Relaxed structures from a DFT study of an adlayer of atomic N on W(110)

They can include metastable forms and reference structures, such as a clean host or a free molecule. Learned potentials proposed many of the starting structures, and made any amorphous part.

A slab (N12W64), relaxed in rev-vdW-DF2 with the first 32 atoms held:
76
Lattice="10.9878 0 0 -3.6626 10.3594 0 0 0 22.5" pbc="T T F"
W 0 0 6
W 2.747 0 6
W 5.494 0 6
W 8.241 0 6
W -0.916 2.59 6
W 1.831 2.59 6
W 4.578 2.59 6
W 7.325 2.59 6
W -1.831 5.18 6
W 0.916 5.18 6
W 3.663 5.18 6
W 6.41 5.18 6
W -2.747 7.769 6
W 0 7.769 6
W 2.747 7.769 6
W 5.494 7.769 6
W 0.916 1.295 8.243
W 3.663 1.295 8.243
W 6.41 1.295 8.243
W 9.156 1.295 8.243
W 0 3.885 8.243
W 2.747 3.885 8.243
W 5.494 3.885 8.243
W 8.241 3.885 8.243
W -0.916 6.475 8.243
W 1.831 6.475 8.243
W 4.578 6.475 8.243
W 7.325 6.475 8.243
W -1.831 9.064 8.243
W 0.916 9.064 8.243
W 3.663 9.064 8.243
W 6.41 9.064 8.243
W 1.823 2.63 10.425
W 4.567 2.578 10.435
W -3.651 10.339 10.434
W 2.733 0.007 10.471
W 5.495 0.005 10.466
W 7.307 2.549 10.457
W 6.406 5.138 10.458
W -1.835 5.193 10.487
W 0.904 5.191 10.538
W 3.675 5.197 10.476
W 5.516 7.734 10.497
W -2.733 7.78 10.525
W -0.03 7.793 10.534
W 2.742 7.793 10.478
W 4.604 10.34 10.509
W -0.917 2.592 10.553
W 3.658 1.411 12.603
W 9.326 1.076 12.704
W 0.983 1.773 12.736
W 8.215 3.601 12.706
W 2.744 4.015 12.732
W 7.258 6.184 12.716
W 1.747 6.598 12.7
W 3.667 9.013 12.675
W 6.482 1.2 12.836
W 5.465 3.802 12.757
W 4.511 6.452 12.85
W 6.383 8.781 12.786
W 0.908 9.213 12.845
W -1.945 9.573 12.824
W -0.2 4.372 12.912
W -1.134 7.01 13.045
N 0.015 0.145 13.417
N 8.98 5.204 13.53
N 8.037 7.815 13.559
N 8.012 2.013 13.82
N 4.937 2.201 13.804
N 1.184 3.328 13.835
N 5.932 5.282 13.871
N 3.069 5.57 13.859
N 0.357 6.031 13.91
N 4.937 8.097 13.903
N 2.36 9.922 13.898
N -0.57 8.693 13.968

A slab (N12W64), relaxed in rev-vdW-DF2 with the first 32 atoms held:
76
Lattice="10.9878 0 0 -3.6626 10.3594 0 0 0 22.5" pbc="T T F"
W 0 0 6
W 2.747 0 6
W 5.494 0 6
W 8.241 0 6
W -0.916 2.59 6
W 1.831 2.59 6
W 4.578 2.59 6
W 7.325 2.59 6
W -1.831 5.18 6
W 0.916 5.18 6
W 3.663 5.18 6
W 6.41 5.18 6
W -2.747 7.769 6
W 0 7.769 6
W 2.747 7.769 6
W 5.494 7.769 6
W 0.916 1.295 8.243
W 3.663 1.295 8.243
W 6.41 1.295 8.243
W 9.156 1.295 8.243
W 0 3.885 8.243
W 2.747 3.885 8.243
W 5.494 3.885 8.243
W 8.241 3.885 8.243
W -0.916 6.475 8.243
W 1.831 6.475 8.243
W 4.578 6.475 8.243
W 7.325 6.475 8.243
W -1.831 9.064 8.243
W 0.916 9.064 8.243
W 3.663 9.064 8.243
W 6.41 9.064 8.243
W 4.581 2.601 10.432
W 9.134 5.195 10.448
W 2.749 0.032 10.462
W 5.494 0.015 10.49
W 7.315 2.548 10.46
W 1.833 2.616 10.472
W 6.413 5.147 10.474
W 0.903 5.197 10.502
W 3.679 5.185 10.472
W 5.523 7.724 10.503
W -0.037 7.803 10.514
W 2.73 7.783 10.506
W 8.242 7.752 10.476
W -3.633 10.336 10.458
W 4.608 10.326 10.491
W -0.911 2.581 10.564
W 9.292 1.016 12.713
W 3.724 1.413 12.739
W 8.218 3.558 12.701
W 2.729 3.995 12.742
W -0.173 4.21 12.725
W 1.767 6.534 12.687
W 3.721 9.022 12.669
W -1.859 9.431 12.725
W 6.487 1.154 12.838
W 1.002 1.652 12.814
W 5.506 3.807 12.766
W 7.33 6.117 12.763
W 4.535 6.421 12.838
W 6.445 8.666 12.832
W 0.925 9.165 12.792
W -0.959 6.934 12.94
N 10.882 0.077 13.381
N -1.827 5.168 13.438
N -2.747 7.788 13.531
N 8.022 2.02 13.841
N 1.155 3.298 13.822
N 2.48 0.498 13.887
N 5.054 2.274 13.858
N 5.935 5.332 13.884
N 3.039 5.575 13.864
N 0.573 7.51 13.944
N 4.953 8.072 13.917
N 2.406 9.89 13.886

A slab (N12W64), relaxed in rev-vdW-DF2 with the first 32 atoms held:
76
Lattice="10.9878 0 0 -3.6626 10.3594 0 0 0 22.5" pbc="T T F"
W 0 0 6
W 2.747 0 6
W 5.494 0 6
W 8.241 0 6
W -0.916 2.59 6
W 1.831 2.59 6
W 4.578 2.59 6
W 7.325 2.59 6
W -1.831 5.18 6
W 0.916 5.18 6
W 3.663 5.18 6
W 6.41 5.18 6
W -2.747 7.769 6
W 0 7.769 6
W 2.747 7.769 6
W 5.494 7.769 6
W 0.916 1.295 8.243
W 3.663 1.295 8.243
W 6.41 1.295 8.243
W 9.156 1.295 8.243
W 0 3.885 8.243
W 2.747 3.885 8.243
W 5.494 3.885 8.243
W 8.241 3.885 8.243
W -0.916 6.475 8.243
W 1.831 6.475 8.243
W 4.578 6.475 8.243
W 7.325 6.475 8.243
W -1.831 9.064 8.243
W 0.916 9.064 8.243
W 3.663 9.064 8.243
W 6.41 9.064 8.243
W 7.304 2.539 10.45
W 1.836 2.629 10.436
W 4.576 2.587 10.446
W -3.641 10.337 10.448
W 2.725 0.028 10.482
W 5.475 0.004 10.502
W 6.413 5.138 10.469
W -1.829 5.204 10.507
W 3.672 5.191 10.483
W 5.517 7.735 10.511
W -0.024 7.811 10.49
W 2.753 7.772 10.461
W 8.231 7.78 10.468
W 4.597 10.333 10.491
W -0.914 2.596 10.559
W 0.899 5.202 10.552
W 9.293 1.012 12.7
W 3.659 1.43 12.729
W 0.94 1.773 12.713
W 8.214 3.558 12.71
W 2.741 4.006 12.745
W 7.28 6.13 12.731
W 1.75 6.587 12.705
W 3.692 8.991 12.655
W 0.94 9.158 12.732
W 5.471 3.796 12.772
W -1.091 6.913 12.803
W -1.812 9.497 12.845
W 6.463 1.156 12.86
W -0.238 4.335 12.937
W 4.506 6.422 12.864
W 6.414 8.693 12.85
N 0.031 0.086 13.267
N 8.2 7.814 13.459
N 8.948 5.137 13.594
N 8.018 1.972 13.828
N 1.161 3.296 13.835
N 5.041 2.243 13.859
N 5.928 5.292 13.891
N 3.066 5.553 13.886
N 0.317 6.032 13.873
N 4.955 8.082 13.93
N 2.388 9.874 13.869
N -0.389 10.226 13.895

A slab (N14W64), relaxed in rev-vdW-DF2 with the first 32 atoms held:
78
Lattice="10.9878 0 0 -3.6626 10.3594 0 0 0 22.5" pbc="T T F"
W 0 0 6
W 2.747 0 6
W 5.494 0 6
W 8.241 0 6
W -0.916 2.59 6
W 1.831 2.59 6
W 4.578 2.59 6
W 7.325 2.59 6
W -1.831 5.18 6
W 0.916 5.18 6
W 3.663 5.18 6
W 6.41 5.18 6
W -2.747 7.769 6
W 0 7.769 6
W 2.747 7.769 6
W 5.494 7.769 6
W 0.916 1.295 8.243
W 3.663 1.295 8.243
W 6.41 1.295 8.243
W 9.156 1.295 8.243
W 0 3.885 8.243
W 2.747 3.885 8.243
W 5.494 3.885 8.243
W 8.241 3.885 8.243
W -0.916 6.475 8.243
W 1.831 6.475 8.243
W 4.578 6.475 8.243
W 7.325 6.475 8.243
W -1.831 9.064 8.243
W 0.916 9.064 8.243
W 3.663 9.064 8.243
W 6.41 9.064 8.243
W 5.485 0.019 10.447
W 4.568 10.316 10.434
W 0.02 0.018 10.452
W 2.734 0.008 10.514
W -0.896 2.591 10.5
W 4.593 2.615 10.457
W 7.329 2.552 10.46
W -1.804 5.167 10.488
W 3.67 5.195 10.481
W 6.429 5.157 10.475
W 5.505 7.722 10.452
W -2.738 7.77 10.539
W -0.009 7.793 10.495
W 2.746 7.796 10.455
W 1.829 2.61 10.559
W 0.909 5.196 10.559
W 9.221 1.029 12.584
W 3.712 1.446 12.702
W 8.258 3.577 12.707
W 1.791 6.66 12.683
W 6.345 8.832 12.702
W 3.694 9.027 12.68
W 6.499 1.239 12.81
W 5.534 3.843 12.756
W 7.328 6.084 12.757
W 4.53 6.44 12.803
W 0.947 9.245 12.818
W 2.767 4.064 12.851
W -0.994 7.058 12.912
W -1.952 9.696 12.923
W 0.791 1.905 13.04
N 8.121 7.891 12.955
W -0.155 4.473 13.058
N 10.875 0.11 13.473
N 9.032 5.295 13.529
N 9.933 2.648 13.555
N 2.287 0.929 13.922
N 6.938 2.739 13.906
N 4.121 2.968 13.85
N 5.931 5.451 13.888
N 3.081 5.712 13.874
N 4.998 8.098 13.859
N -0.531 8.697 13.93
N 2.432 9.961 13.876
N 1.309 3.52 14.021
N 0.418 6.158 13.961

A slab (N14W64), relaxed in rev-vdW-DF2 with the first 32 atoms held:
78
Lattice="10.9878 0 0 -3.6626 10.3594 0 0 0 22.5" pbc="T T F"
W 0 0 6
W 2.747 0 6
W 5.494 0 6
W 8.241 0 6
W -0.916 2.59 6
W 1.831 2.59 6
W 4.578 2.59 6
W 7.325 2.59 6
W -1.831 5.18 6
W 0.916 5.18 6
W 3.663 5.18 6
W 6.41 5.18 6
W -2.747 7.769 6
W 0 7.769 6
W 2.747 7.769 6
W 5.494 7.769 6
W 0.916 1.295 8.243
W 3.663 1.295 8.243
W 6.41 1.295 8.243
W 9.156 1.295 8.243
W 0 3.885 8.243
W 2.747 3.885 8.243
W 5.494 3.885 8.243
W 8.241 3.885 8.243
W -0.916 6.475 8.243
W 1.831 6.475 8.243
W 4.578 6.475 8.243
W 7.325 6.475 8.243
W -1.831 9.064 8.243
W 0.916 9.064 8.243
W 3.663 9.064 8.243
W 6.41 9.064 8.243
W 5.494 0.001 10.435
W 2.74 0.014 10.475
W 10.977 0.001 10.472
W 1.818 2.575 10.511
W 4.553 2.584 10.496
W 7.315 2.568 10.518
W 10.072 2.58 10.489
W 0.902 5.187 10.524
W 3.65 5.181 10.519
W 6.407 5.171 10.521
W 9.151 5.171 10.493
W -2.732 7.804 10.453
W 0.023 7.792 10.465
W 2.768 7.766 10.493
W 5.504 7.776 10.526
W 4.576 10.343 10.459
W 6.274 1.217 12.703
W 9.068 1.229 12.716
N 6.355 5.143 12.735
N 0.881 5.208 12.727
N 3.638 5.184 12.722
W 7.712 6.68 12.683
W -1.744 9.118 12.704
W 1.032 9.126 12.689
W 3.568 1.191 12.833
W -0.493 3.737 12.82
W 2.248 3.706 12.823
N 9.1 5.237 12.812
W -0.563 6.748 12.753
W 3.744 9.148 12.824
W 6.547 9.131 12.818
W 0.752 1.225 12.865
W 4.989 3.66 12.862
W 7.756 3.687 12.871
W 2.25 6.681 12.864
W 5.021 6.669 12.873
N 7.745 0.338 13.884
N 0.878 2.817 13.947
N 6.384 2.771 13.934
N 9.158 2.815 13.929
N 0.82 7.558 13.897
N -3.096 10.014 13.95
N -0.364 9.965 13.867
N 3.615 2.795 13.96
N 6.429 7.494 13.962
N 3.62 7.557 13.974

A slab (N14W64), relaxed in rev-vdW-DF2 with the first 32 atoms held:
78
Lattice="10.9878 0 0 -3.6626 10.3594 0 0 0 22.5" pbc="T T F"
W 0 0 6
W 2.747 0 6
W 5.494 0 6
W 8.241 0 6
W -0.916 2.59 6
W 1.831 2.59 6
W 4.578 2.59 6
W 7.325 2.59 6
W -1.831 5.18 6
W 0.916 5.18 6
W 3.663 5.18 6
W 6.41 5.18 6
W -2.747 7.769 6
W 0 7.769 6
W 2.747 7.769 6
W 5.494 7.769 6
W 0.916 1.295 8.243
W 3.663 1.295 8.243
W 6.41 1.295 8.243
W 9.156 1.295 8.243
W 0 3.885 8.243
W 2.747 3.885 8.243
W 5.494 3.885 8.243
W 8.241 3.885 8.243
W -0.916 6.475 8.243
W 1.831 6.475 8.243
W 4.578 6.475 8.243
W 7.325 6.475 8.243
W -1.831 9.064 8.243
W 0.916 9.064 8.243
W 3.663 9.064 8.243
W 6.41 9.064 8.243
W 5.469 0.014 10.447
W 4.583 2.602 10.448
W 3.694 5.207 10.434
W 2.732 0.007 10.536
W 1.825 2.593 10.502
W 7.312 2.559 10.466
W 10.066 2.593 10.535
W 6.428 5.149 10.465
W -1.81 5.188 10.49
W 0.922 5.19 10.524
W 5.525 7.74 10.471
W -2.724 7.778 10.502
W -0.025 7.775 10.52
W 2.746 7.795 10.451
W -3.641 10.349 10.482
W 4.591 10.329 10.465
W 9.205 1.001 12.727
W 6.423 1.17 12.75
W 8.29 3.522 12.724
W 2.787 4.035 12.663
W 7.309 6.145 12.72
W 1.799 6.641 12.684
W 3.692 9.002 12.657
W 3.67 1.495 12.802
W 5.523 3.825 12.806
W 4.557 6.445 12.777
W 6.381 8.745 12.768
W 0.931 9.201 12.802
W 0.827 1.898 12.954
W -0.1 4.492 12.982
W -1.069 7.079 13.004
W -1.961 9.654 12.972
N 10.863 0.126 13.376
N 9.029 5.255 13.368
N -0.899 2.728 13.508
N 8.089 7.867 13.457
N 7.828 1.938 13.819
N 3.107 5.625 13.799
N 5.094 2.256 13.871
N 1.393 3.535 13.906
N 5.948 5.376 13.886
N 0.409 6.156 13.949
N 4.953 8.064 13.884
N 2.394 9.887 13.85
N 2.27 0.914 13.963
N -0.503 8.726 13.972

A slab (N14W64), relaxed in rev-vdW-DF2 with the first 32 atoms held:
78
Lattice="10.9878 0 0 -3.6626 10.3594 0 0 0 22.5" pbc="T T F"
W 0 0 6
W 2.747 0 6
W 5.494 0 6
W 8.241 0 6
W -0.916 2.59 6
W 1.831 2.59 6
W 4.578 2.59 6
W 7.325 2.59 6
W -1.831 5.18 6
W 0.916 5.18 6
W 3.663 5.18 6
W 6.41 5.18 6
W -2.747 7.769 6
W 0 7.769 6
W 2.747 7.769 6
W 5.494 7.769 6
W 0.916 1.295 8.243
W 3.663 1.295 8.243
W 6.41 1.295 8.243
W 9.156 1.295 8.243
W 0 3.885 8.243
W 2.747 3.885 8.243
W 5.494 3.885 8.243
W 8.241 3.885 8.243
W -0.916 6.475 8.243
W 1.831 6.475 8.243
W 4.578 6.475 8.243
W 7.325 6.475 8.243
W -1.831 9.064 8.243
W 0.916 9.064 8.243
W 3.663 9.064 8.243
W 6.41 9.064 8.243
W 5.486 0.001 10.432
W 4.587 10.358 10.432
W 2.75 0.007 10.458
W 1.823 2.577 10.496
W 4.552 2.586 10.493
W 7.301 2.578 10.495
W 10.065 2.57 10.515
W -1.83 5.179 10.518
W 0.914 5.181 10.518
W 3.662 5.184 10.52
W 6.41 5.176 10.52
W -2.739 7.782 10.497
W 0.007 7.789 10.515
W 2.771 7.781 10.495
W 5.52 7.773 10.493
W 7.322 10.353 10.458
W 0.815 1.214 12.745
W 6.333 1.188 12.663
W 9.045 1.223 12.716
N -1.83 5.174 12.732
N 0.914 5.185 12.732
N 3.666 5.183 12.739
N 6.406 5.176 12.739
W -1.73 9.147 12.747
W 1.028 9.136 12.716
W 3.74 9.171 12.663
W 3.579 1.207 12.822
W 2.298 3.686 12.834
W 5.046 3.68 12.841
W 5.026 6.679 12.841
W 7.774 6.674 12.835
W 6.492 9.152 12.82
W -0.45 3.677 12.859
W 7.781 3.67 12.86
W -0.466 6.683 12.858
W 2.292 6.689 12.86
N 10.468 0.339 13.907
N 6.413 2.699 13.91
N 0.95 2.803 13.946
N 9.158 2.786 13.941
N -1.865 7.556 13.947
N 0.914 7.573 13.941
N 3.659 7.66 13.91
N -0.392 10.019 13.908
N 3.694 2.792 13.953
N 6.377 7.568 13.953

A slab (N16W64), relaxed in rev-vdW-DF2 with the first 32 atoms held:
80
Lattice="10.9878 0 0 -3.6626 10.3594 0 0 0 22.5" pbc="T T F"
W 0 0 6
W 2.747 0 6
W 5.494 0 6
W 8.241 0 6
W -0.916 2.59 6
W 1.831 2.59 6
W 4.578 2.59 6
W 7.325 2.59 6
W -1.831 5.18 6
W 0.916 5.18 6
W 3.663 5.18 6
W 6.41 5.18 6
W -2.747 7.769 6
W 0 7.769 6
W 2.747 7.769 6
W 5.494 7.769 6
W 0.916 1.295 8.243
W 3.663 1.295 8.243
W 6.41 1.295 8.243
W 9.156 1.295 8.243
W 0 3.885 8.243
W 2.747 3.885 8.243
W 5.494 3.885 8.243
W 8.241 3.885 8.243
W -0.916 6.475 8.243
W 1.831 6.475 8.243
W 4.578 6.475 8.243
W 7.325 6.475 8.243
W -1.831 9.064 8.243
W 0.916 9.064 8.243
W 3.663 9.064 8.243
W 6.41 9.064 8.243
W -0.9 2.6 10.485
W 1.847 2.6 10.486
W 4.594 2.6 10.486
W 7.341 2.6 10.485
W -1.823 5.176 10.474
W 0.924 5.176 10.474
W 3.671 5.177 10.475
W 6.418 5.177 10.474
W -0.02 7.754 10.499
W 2.726 7.754 10.499
W 5.473 7.754 10.499
W 8.22 7.754 10.499
W -3.658 10.351 10.498
W -0.911 10.351 10.498
W 1.836 10.351 10.498
W 4.583 10.351 10.498
N -3.651 10.352 12.696
N -0.905 10.352 12.696
N 1.842 10.352 12.697
N 4.589 10.352 12.696
W 1.389 1.474 12.806
W 4.136 1.474 12.805
W 6.883 1.474 12.806
W 9.63 1.474 12.806
W 0.136 3.952 12.806
W 2.883 3.951 12.806
W 5.63 3.951 12.805
W 8.377 3.951 12.806
W -1.02 6.416 12.789
W 1.726 6.416 12.79
W 4.473 6.415 12.791
W 7.221 6.415 12.79
W -2.276 8.859 12.844
W 0.471 8.86 12.844
W 3.218 8.86 12.843
W 5.965 8.86 12.844
N 0.008 2.356 13.927
N 2.755 2.356 13.927
N 5.502 2.356 13.927
N 8.248 2.356 13.927
N 0.368 5.454 13.929
N 3.115 5.454 13.929
N 5.862 5.454 13.929
N 8.609 5.454 13.928
N -0.895 8.029 13.964
N 1.852 8.029 13.964
N 4.598 8.029 13.964
N 7.346 8.029 13.964

A slab (N16W64), relaxed in rev-vdW-DF2 with the first 32 atoms held:
80
Lattice="10.9878 0 0 -3.6626 10.3594 0 0 0 22.5" pbc="T T F"
W 0 0 6
W 2.747 0 6
W 5.494 0 6
W 8.241 0 6
W -0.916 2.59 6
W 1.831 2.59 6
W 4.578 2.59 6
W 7.325 2.59 6
W -1.831 5.18 6
W 0.916 5.18 6
W 3.663 5.18 6
W 6.41 5.18 6
W -2.747 7.769 6
W 0 7.769 6
W 2.747 7.769 6
W 5.494 7.769 6
W 0.916 1.295 8.243
W 3.663 1.295 8.243
W 6.41 1.295 8.243
W 9.156 1.295 8.243
W 0 3.885 8.243
W 2.747 3.885 8.243
W 5.494 3.885 8.243
W 8.241 3.885 8.243
W -0.916 6.475 8.243
W 1.831 6.475 8.243
W 4.578 6.475 8.243
W 7.325 6.475 8.243
W -1.831 9.064 8.243
W 0.916 9.064 8.243
W 3.663 9.064 8.243
W 6.41 9.064 8.243
W 0.02 0.006 10.49
W 2.755 0.031 10.509
W 5.496 0.016 10.49
W 7.324 2.542 10.469
W -0.896 2.597 10.49
W 1.84 2.621 10.509
W 4.581 2.606 10.49
W 6.409 5.131 10.469
W -1.812 5.186 10.49
W 0.925 5.211 10.509
W 3.665 5.196 10.49
W 5.493 7.721 10.469
W -2.727 7.776 10.49
W 0.009 7.8 10.509
W 2.749 7.786 10.49
W 4.578 10.311 10.469
W 9.135 0.859 12.707
W 8.22 3.449 12.706
W 7.303 6.038 12.708
W 6.389 8.629 12.705
N -0.013 0.061 12.807
W 6.407 1.165 12.833
W 3.688 1.46 12.807
N -0.928 2.651 12.805
W 5.491 3.755 12.834
W 2.772 4.051 12.807
N -1.844 5.241 12.805
W 4.576 6.346 12.831
W 1.857 6.641 12.807
N -2.76 7.83 12.807
W 3.66 8.935 12.835
W 0.94 9.231 12.807
W 0.939 1.852 12.881
W 0.024 4.441 12.881
W -0.892 7.031 12.881
W -1.809 9.621 12.882
N 7.866 0.209 13.922
N 5.007 0.448 13.942
N 6.95 2.799 13.92
N 4.091 3.037 13.943
N 6.034 5.388 13.922
N 3.176 5.627 13.942
N 5.119 7.979 13.92
N 2.26 8.218 13.943
N 2.195 0.824 13.99
N 1.279 3.413 13.99
N 0.363 6.003 13.99
N -0.552 8.593 13.99

A slab (N17W64), relaxed in rev-vdW-DF2 with the first 32 atoms held:
81
Lattice="10.9878 0 0 -3.6626 10.3594 0 0 0 22.5" pbc="T T F"
W 0 0 6
W 2.747 0 6
W 5.494 0 6
W 8.241 0 6
W -0.916 2.59 6
W 1.831 2.59 6
W 4.578 2.59 6
W 7.325 2.59 6
W -1.831 5.18 6
W 0.916 5.18 6
W 3.663 5.18 6
W 6.41 5.18 6
W -2.747 7.769 6
W 0 7.769 6
W 2.747 7.769 6
W 5.494 7.769 6
W 0.916 1.295 8.243
W 3.663 1.295 8.243
W 6.41 1.295 8.243
W 9.156 1.295 8.243
W 0 3.885 8.243
W 2.747 3.885 8.243
W 5.494 3.885 8.243
W 8.241 3.885 8.243
W -0.916 6.475 8.243
W 1.831 6.475 8.243
W 4.578 6.475 8.243
W 7.325 6.475 8.243
W -1.831 9.064 8.243
W 0.916 9.064 8.243
W 3.663 9.064 8.243
W 6.41 9.064 8.243
W 5.462 0.013 10.539
W -0.916 2.597 10.463
W 1.849 2.595 10.472
W 4.581 2.588 10.501
W 7.317 2.601 10.47
W -1.822 5.173 10.468
W 0.916 5.182 10.473
W 3.677 5.175 10.452
W 6.417 5.182 10.469
W 8.239 7.748 10.495
W 2.718 7.764 10.49
W 5.495 7.76 10.468
W -3.644 10.35 10.481
W -0.887 10.334 10.538
W 4.565 10.353 10.481
W -0.004 7.772 10.552
N -3.599 10.347 12.633
N 4.52 10.354 12.638
W 2.929 3.911 12.739
W 4.455 6.442 12.724
N -0.781 10.339 12.674
N 1.679 10.358 12.66
W 1.468 1.449 12.777
W 9.635 1.442 12.768
W 6.817 1.458 12.777
W 5.604 3.94 12.805
W 8.362 3.929 12.762
W 0.133 3.954 12.78
W -1.036 6.433 12.792
W 1.713 6.444 12.781
W 7.199 6.429 12.778
W -2.219 8.866 12.822
W 3.101 8.89 12.821
W 5.939 8.895 12.801
N 3.091 5.443 13.848
W 4.227 1.307 13.891
N 0.026 2.308 13.854
N 8.27 2.316 13.865
N 0.365 5.441 13.915
N 8.571 5.423 13.893
N 5.827 5.479 13.895
N 4.557 8.073 13.892
N 7.308 8.066 13.908
W 0.374 9.011 13.947
N 2.698 2.419 14.009
N 5.67 2.49 14.133
N 1.899 7.962 14.11
N -1.076 7.892 14.195
N 4.131 0.048 15.254

A slab (N17W64), relaxed in rev-vdW-DF2 with the first 32 atoms held:
81
Lattice="10.9878 0 0 -3.6626 10.3594 0 0 0 22.5" pbc="T T F"
W 0 0 6
W 2.747 0 6
W 5.494 0 6
W 8.241 0 6
W -0.916 2.59 6
W 1.831 2.59 6
W 4.578 2.59 6
W 7.325 2.59 6
W -1.831 5.18 6
W 0.916 5.18 6
W 3.663 5.18 6
W 6.41 5.18 6
W -2.747 7.769 6
W 0 7.769 6
W 2.747 7.769 6
W 5.494 7.769 6
W 0.916 1.295 8.243
W 3.663 1.295 8.243
W 6.41 1.295 8.243
W 9.156 1.295 8.243
W 0 3.885 8.243
W 2.747 3.885 8.243
W 5.494 3.885 8.243
W 8.241 3.885 8.243
W -0.916 6.475 8.243
W 1.831 6.475 8.243
W 4.578 6.475 8.243
W 7.325 6.475 8.243
W -1.831 9.064 8.243
W 0.916 9.064 8.243
W 3.663 9.064 8.243
W 6.41 9.064 8.243
W 5.47 7.761 10.427
W 7.315 10.315 10.38
W 8.227 0.04 10.518
W 1.852 2.609 10.466
W 4.62 2.602 10.498
W 10.05 2.567 10.533
W 7.368 2.652 10.483
W -1.823 5.193 10.512
W 0.903 5.181 10.489
W 3.665 5.169 10.517
W 6.441 5.223 10.483
W -0.01 7.783 10.515
W 2.736 7.764 10.488
W 8.238 7.769 10.545
W -0.935 10.341 10.505
W 1.823 10.357 10.498
N 7.506 2.782 12.54
W 0.537 1.159 12.559
W 6.149 9.126 12.63
N 8.305 0.237 12.738
W 3.328 1.14 12.726
W 6.325 1.14 12.69
N 9.921 2.418 12.687
W 4.691 6.538 12.748
N 4.788 2.516 12.773
N 1.896 2.559 12.761
W 0.364 3.964 12.809
W 6.044 4.118 12.788
W 1.894 6.447 12.778
W -0.836 6.5 12.783
W 3.422 8.912 12.786
W 3.294 4.01 12.911
W 7.43 6.52 12.899
W 0.748 9.022 12.88
W -2.066 9.056 13.01
N 6.055 7.572 13.812
N 1.809 4.833 13.895
N 0.529 7.432 13.911
N 3.254 7.386 13.926
N 2.175 10.074 13.907
W 8.696 3.663 13.964
N 4.589 4.91 13.97
N -2.21 7.445 14.02
N -3.542 10.097 14.032
N -0.635 10.108 13.974
W 9.537 0.996 14.135
N -0.858 4.904 14.055
N 7.301 4.941 14.126
N 8.851 2.387 15.303

A slab (N18W64), relaxed in rev-vdW-DF2 with the first 32 atoms held:
82
Lattice="10.9878 0 0 -3.6626 10.3594 0 0 0 22.5" pbc="T T F"
W 0 0 6
W 2.747 0 6
W 5.494 0 6
W 8.241 0 6
W -0.916 2.59 6
W 1.831 2.59 6
W 4.578 2.59 6
W 7.325 2.59 6
W -1.831 5.18 6
W 0.916 5.18 6
W 3.663 5.18 6
W 6.41 5.18 6
W -2.747 7.769 6
W 0 7.769 6
W 2.747 7.769 6
W 5.494 7.769 6
W 0.916 1.295 8.243
W 3.663 1.295 8.243
W 6.41 1.295 8.243
W 9.156 1.295 8.243
W 0 3.885 8.243
W 2.747 3.885 8.243
W 5.494 3.885 8.243
W 8.241 3.885 8.243
W -0.916 6.475 8.243
W 1.831 6.475 8.243
W 4.578 6.475 8.243
W 7.325 6.475 8.243
W -1.831 9.064 8.243
W 0.916 9.064 8.243
W 3.663 9.064 8.243
W 6.41 9.064 8.243
W 0.926 5.172 10.445
W 6.42 5.172 10.445
W 2.724 0.01 10.523
W 8.217 0.01 10.523
W -0.913 2.592 10.464
W 1.823 2.592 10.485
W 4.581 2.592 10.463
W 7.317 2.592 10.484
W -1.827 5.184 10.458
W 3.666 5.184 10.458
W -2.736 7.772 10.522
W -0.02 7.761 10.486
W 2.758 7.771 10.522
W 5.474 7.761 10.487
W -3.648 10.342 10.52
W 1.846 10.342 10.521
N -3.562 10.306 12.604
N 1.933 10.308 12.604
N -1.043 10.356 12.591
N 4.451 10.354 12.591
W 0.189 3.891 12.725
W 5.683 3.891 12.724
W 1.687 6.444 12.725
W 7.182 6.444 12.724
W 4.152 1.402 12.755
W 9.646 1.401 12.755
W 2.868 3.938 12.771
W 8.362 3.938 12.771
W -1.058 6.46 12.752
W 4.436 6.459 12.755
W 0.405 8.917 12.795
W 5.899 8.916 12.795
W 1.536 1.299 13.795
W 7.028 1.298 13.795
N 0.284 5.423 13.82
N 5.778 5.423 13.82
N -0.01 2.372 13.923
N 5.484 2.373 13.923
N 3.065 5.474 13.867
N 8.559 5.474 13.866
W -2.446 9.008 13.854
W 3.048 9.009 13.853
N -0.906 7.984 14.015
N 4.588 7.984 14.016
N 2.961 2.487 14.079
N 8.454 2.486 14.077
N 1.6 7.902 14.131
N 7.095 7.901 14.131
N 1.385 0.037 15.153
N 6.878 0.038 15.153
